Relaxed crystal structures

Mg(OH)F (Pnma), relaxed in PBE:
{"group": "Pnma", "cell": {"a": 10.247, "b": 3.132, "c": 4.715}, "sites": [["Mg", "4c", 0.1319, 0.25, 0.0114], ["O", "4c", 0.4507, 0.25, 0.2891], ["H", "4c", 0.432, 0.25, 0.0873], ["F", "4c", 0.294, 0.25, 0.7548]]}

Be(HCO2)2 (I-42d), relaxed in PBE:
{"group": "I-42d", "cell": {"a": 8.369, "c": 12.266}, "sites": [["Be", "4a", 0, 0, 0], ["O", "16e", 0.9198, 0.1414, 0.0735], ["C", "8d", 0.9926, 0.25, 0.125], ["H", "8d", 0.1249, 0.25, 0.125]]}

HBO (R-3c), relaxed in PBE:
{"group": "R-3c", "cell": {"a": 10.912, "c": 9.668}, "sites": [["B", "18e", 0.1269, 0, 0.25], ["O", "18e", 0.8733, 0, 0.25], ["H", "18e", 0.2364, 0, 0.25]]}

H2SiB2O4 (I-42d), relaxed in PBE:
{"group": "I-42d", "cell": {"a": 8.94, "c": 12.883}, "sites": [["Si", "4a", 0, 0, 0], ["O", "16e", 0.9573, 0.144, 0.0724], ["B", "8d", 0.0373, 0.25, 0.125], ["H", "8d", 0.1719, 0.25, 0.125]]}
